Relaxed crystal structures

V4SiSb2 (I4/mcm), relaxed in PBEsol:
{"group": "I4/mcm", "cell": {"a": 9.729, "c": 4.64}, "sites": [["V", "16k", 0.0855, 0.2059, 0], ["Si", "4a", 0, 0, 0.25], ["Sb", "8h", 0.1403, 0.6403, 0]]}

VGeSi (P3212), relaxed in r2SCAN:
{"group": "P3_212", "cell": {"a": 4.654, "c": 6.455}, "sites": [["V", "3b", 0.4975, 0.5025, "1/6"], ["Si", "3b", 0.1644, 0.8356, "1/6"], ["Ge", "3b", 0.8356, 0.1644, "1/6"]]}

TaV3SiTe4 (Ama2), relaxed in PBEsol:
{"group": "Ama2", "cell": {"a": 4.621, "b": 15.452, "c": 13.267}, "sites": [["Si", "4a", 0, 0, 0], ["V", "4b", 0.25, 0.0541, 0.1493], ["Ta", "4b", 0.25, 0.1346, 0.9341], ["V", "4b", 0.25, 0.9462, 0.848], ["V", "4b", 0.25, 0.8697, 0.0621], ["Te", "4b", 0.25, 0.225, 0.1161], ["Te", "4b", 0.25, 0.0895, 0.7323], ["Te", "4b", 0.25, 0.7718, 0.8889], ["Te", "4b", 0.25, 0.9089, 0.2577]]}

V8Si3Te7 (Amm2), relaxed in PBEsol:
{"group": "Amm2", "cell": {"a": 4.517, "b": 17.824, "c": 9.672}, "sites": [["V", "2a", 0, 0, 0], ["V", "2a", 0, 0, 0.4447], ["V", "4d", 0, 0.1213, 0.2208], ["V", "4e", 0.5, 0.0861, 0.0647], ["V", "4e", 0.5, 0.0884, 0.376], ["Si", "2b", 0.5, 0, 0.566], ["Si", "4c", 0.2497, 0, 0.2228], ["Te", "2b", 0.5, 0, 0.8382], ["Te", "4d", 0, 0.1469, 0.4973], ["Te", "4d", 0, 0.1492, 0.9489], ["Te", "4e", 0.5, 0.2114, 0.2195]]}

VSiAs (P4/nmm), relaxed in r2SCAN:
{"group": "P4/nmm", "origin": 2, "cell": {"a": 3.389, "c": 7.437}, "sites": [["Si", "2a", 0.75, 0.25, 0], ["V", "2c", 0.25, 0.25, 0.2531], ["As", "2c", 0.25, 0.25, 0.6147]]}

V4Si5As3 (P4mm), relaxed in r2SCAN:
{"group": "P4mm", "cell": {"a": 4.76, "c": 7.447}, "sites": [["Si", "4d", 0.2498, 0.2498, 0], ["V", "1a", 0, 0, 0.2535], ["V", "1b", 0.5, 0.5, 0.2549], ["V", "2c", 0.5, 0, 0.7485], ["Si", "1a", 0, 0, 0.6113], ["As", "1b", 0.5, 0.5, 0.6151], ["As", "2c", 0.5, 0, 0.3948]]}

V8Si9As7 (P4mm), relaxed in r2SCAN:
{"group": "P4mm", "cell": {"a": 6.755, "c": 7.441}, "sites": [["Si", "4e", 0.2499, 0, 0], ["Si", "4f", 0.2501, 0.5, 0.0038], ["V", "1a", 0, 0, 0.2524], ["V", "1b", 0.5, 0.5, 0.2581], ["V", "2c", 0.5, 0, 0.256], ["V", "4d", 0.2501, 0.2501, 0.7494], ["Si", "1a", 0, 0, 0.6125], ["As", "1b", 0.5, 0.5, 0.617], ["As", "2c", 0.5, 0, 0.6168], ["As", "4d", 0.2453, 0.2453, 0.3922]]}

V8GeSi9As6 (P4mm), relaxed in r2SCAN:
{"group": "P4mm", "cell": {"a": 6.748, "c": 7.461}, "sites": [["Si", "4e", 0.2497, 0, 0], ["Si", "4f", 0.2499, 0.5, -0.0004], ["V", "1a", 0, 0, 0.2531], ["V", "1b", 0.5, 0.5, 0.2515], ["V", "2c", 0.5, 0, 0.2544], ["V", "4d", 0.2479, 0.2479, 0.7489], ["Si", "1a", 0, 0, 0.611], ["Ge", "1b", 0.5, 0.5, 0.6148], ["As", "2c", 0.5, 0, 0.6157], ["As", "4d", 0.2485, 0.2485, 0.3929]]}

V6Si7As5 (Cmm2), relaxed in r2SCAN:
{"group": "Cmm2", "cell": {"a": 4.769, "b": 14.308, "c": 7.445}, "sites": [["Si", "8f", 0.2501, 0.0832, 0], ["Si", "4c", 0.25, 0.25, 0.0022], ["V", "2a", 0, 0, 0.2528], ["V", "4e", 0, 0.333, 0.2552], ["V", "2b", 0, 0.5, 0.7487], ["V", "4e", 0, 0.1669, 0.7487], ["Si", "2a", 0, 0, 0.6122], ["As", "4e", 0, 0.3346, 0.6154], ["As", "2b", 0, 0.5, 0.3944], ["As", "4e", 0, 0.1632, 0.3918]]}

V5Si6As4 (Cmm2), relaxed in r2SCAN:
{"group": "Cmm2", "cell": {"a": 4.767, "b": 23.835, "c": 7.445}, "sites": [["Si", "8f", 0.2501, 0.05, -0.0009], ["Si", "8f", 0.25, 0.1499, 0], ["Si", "4c", 0.25, 0.25, 0.0025], ["V", "2a", 0, 0, 0.2542], ["V", "4e", 0, 0.2002, 0.2556], ["V", "4e", 0, 0.4003, 0.2529], ["V", "2b", 0, 0.5, 0.7478], ["V", "4e", 0, 0.1, 0.748], ["V", "4e", 0, 0.2998, 0.7486], ["As", "2a", 0, 0, 0.6155], ["As", "4e", 0, 0.1993, 0.6155], ["Si", "4e", 0, 0.4, 0.612], ["As", "2b", 0, 0.5, 0.3936], ["As", "4e", 0, 0.0996, 0.3938], ["As", "4e", 0, 0.3023, 0.3914]]}

V8GeSi9As6 (Cm), relaxed in r2SCAN:
{"group": "Cm", "cell": {"a": 9.544, "b": 9.547, "c": 7.458, "beta": 90.03}, "sites": [["Si", "4b", 0.125, 0.1252, 0], ["Si", "4b", 0.3752, 0.125, 0.0036], ["Si", "4b", 0.6252, 0.1248, -0.0002], ["Si", "4b", 0.875, 0.1248, -0.0038], ["V", "2a", -0.0019, 0, 0.2492], ["V", "2a", 0.5021, 0, 0.2546], ["V", "4b", 0.2503, 0.2524, 0.2525], ["V", "2a", 0.2502, 0, 0.7514], ["V", "2a", 0.75, 0, 0.7448], ["V", "4b", 0, 0.2503, 0.7471], ["Si", "2a", 0.0034, 0, 0.6076], ["As", "2a", 0.4968, 0, 0.6122], ["As", "4b", 0.2498, 0.2466, 0.612], ["Ge", "2a", 0.2459, 0, 0.3911], ["As", "2a", 0.7547, 0, 0.3896], ["As", "4b", 0.0005, 0.2449, 0.3894]]}

V8GeSi9As6 (Pmm2), relaxed in r2SCAN:
{"group": "Pmm2", "cell": {"a": 6.748, "b": 6.749, "c": 7.457}, "sites": [["Si", "2e", 0.2497, 0, 0.997], ["Si", "2f", 0.2498, 0.5, 0.0048], ["Si", "2g", 0, 0.2504, 0.0011], ["Si", "2h", 0.5, 0.2504, 0.0009], ["V", "1a", 0, 0, 0.2521], ["V", "1c", 0.5, 0, 0.251], ["V", "1b", 0, 0.5, 0.2577], ["V", "1d", 0.5, 0.5, 0.2574], ["V", "4i", 0.2479, 0.2527, 0.7501], ["Si", "1a", 0, 0, 0.6127], ["Ge", "1c", 0.5, 0, 0.6156], ["As", "1b", 0, 0.5, 0.6161], ["As", "1d", 0.5, 0.5, 0.6166], ["As", "4i", 0.2485, 0.2416, 0.3942]]}
